Relaxed structures: InAs/In0.8125Ga0.1875As0.875P0.125 on In0.81Al0.19As(001)

Each layer is strained to the substrate's lattice, and an alloy is one quasirandom cell.

Bulk In0.8125Ga0.1875As0.875P0.125, strained in its (001) plane (14 As, 3 Ga, 13 In and 2 P atoms), relaxed in r2SCAN+rVV10:
32
Lattice="8.4938 0 0 0 8.4938 0 0 0 11.902" pbc="T T T"
In 0.013 4.303 0.759
In 4.234 4.311 0.773
In 0.018 8.438 0.768
In 4.229 8.43 0.782
As 2.115 4.352 2.335
As 6.379 4.363 2.303
As 2.115 8.39 2.334
As 6.379 8.38 2.303
In 2.121 2.118 3.738
In 6.373 2.125 3.722
Ga 6.422 6.372 3.741
Ga 2.072 6.378 3.759
As 4.254 6.379 5.046
P 8.487 6.38 5.053
As 4.244 2.115 5.25
As 0.003 2.116 5.253
In 0.017 4.346 6.63
In 4.229 4.31 6.667
In 4.271 8.43 6.703
In 8.471 8.396 6.666
As 6.38 4.257 8.149
P 6.38 8.474 8.144
As 2.114 4.359 8.23
As 2.115 8.384 8.225
In 6.376 2.076 9.628
In 6.37 6.409 9.629
In 2.119 2.122 9.667
Ga 2.122 6.375 9.655
As 0.091 6.376 11.056
As 4.154 6.376 11.056
As 4.258 2.117 11.206
As 8.484 2.117 11.202

A superlattice of the two layers (45 As, 5 Ga, 43 In and 3 P atoms), relaxed in r2SCAN:
96
Lattice="8.4938 0 0 0 8.4938 0 0 0 36.3856" pbc="T T T"
In 8.488 4.333 0.723
In 8.49 8.405 0.719
In 4.252 4.298 0.764
In 4.251 8.44 0.76
As 2.111 4.277 2.283
As 6.382 4.279 2.295
As 2.112 8.462 2.281
As 6.382 8.46 2.291
In 2.111 2.122 3.797
In 6.382 2.122 3.802
In 2.121 6.37 3.86
In 6.372 6.371 3.87
As 4.245 2.122 5.346
As 0.001 2.122 5.368
As 0.003 6.37 5.405
As 4.244 6.37 5.4
In 0.001 0.008 6.931
In 4.246 0.013 6.922
In 0.001 4.238 6.93
In 4.246 4.233 6.921
As 2.125 0.002 8.474
As 6.368 0.002 8.472
As 2.125 4.243 8.474
As 6.368 4.244 8.472
In 2.124 2.123 10.018
In 6.37 2.123 10.017
In 2.124 6.37 10.021
In 6.37 6.37 10.02
As 0 2.123 11.559
As 4.247 2.123 11.558
As -0.001 6.371 11.575
As 4.247 6.371 11.573
In 0 0.01 13.115
In 4.247 0.009 13.111
In 0 4.237 13.113
In 4.246 4.238 13.109
As 2.126 0.021 14.661
As 6.368 0.022 14.661
As 2.126 4.226 14.659
As 6.368 4.225 14.657
In 2.132 2.125 16.245
In 6.362 2.126 16.245
In 2.124 6.37 16.168
In 6.37 6.368 16.165
As 4.249 6.368 17.701
As 8.492 6.369 17.697
As 0 2.128 17.792
As 4.247 2.127 17.823
In 0.001 4.29 19.292
In 4.246 4.306 19.316
In 4.252 8.438 19.305
In 8.488 8.454 19.281
As 2.112 8.386 20.832
As 2.112 4.359 20.858
As 6.382 4.351 20.855
As 6.382 8.396 20.852
In 2.121 2.113 22.254
In 6.373 2.127 22.285
Ga 2.069 6.386 22.282
Ga 6.425 6.375 22.275
As 4.251 6.384 23.577
P 8.49 6.383 23.589
As 0.016 2.116 23.792
As 4.231 2.115 23.789
In 0.02 4.348 25.169
In 4.224 4.315 25.203
In 4.268 8.429 25.242
In 8.474 8.397 25.207
As 6.378 4.258 26.686
P 6.38 8.476 26.682
As 2.114 4.36 26.774
As 2.116 8.383 26.769
In 2.119 2.122 28.215
In 6.375 2.075 28.172
Ga 2.121 6.375 28.196
In 6.37 6.41 28.17
As 0.093 6.379 29.599
As 4.153 6.379 29.598
As 8.483 2.115 29.75
As 4.259 2.115 29.756
In 0.013 4.305 31.205
In 4.236 4.315 31.219
In 0.025 8.435 31.224
In 4.224 8.425 31.237
As 6.38 4.37 32.749
As 2.116 4.353 32.78
As 2.116 8.387 32.804
As 6.379 8.368 32.753
In 6.371 2.123 34.15
In 2.123 2.129 34.198
Ga 2.07 6.364 34.222
Ga 6.425 6.369 34.206
As 4.251 6.367 35.519
P 8.491 6.367 35.522
As 4.261 2.124 35.695
As 8.48 2.124 35.694
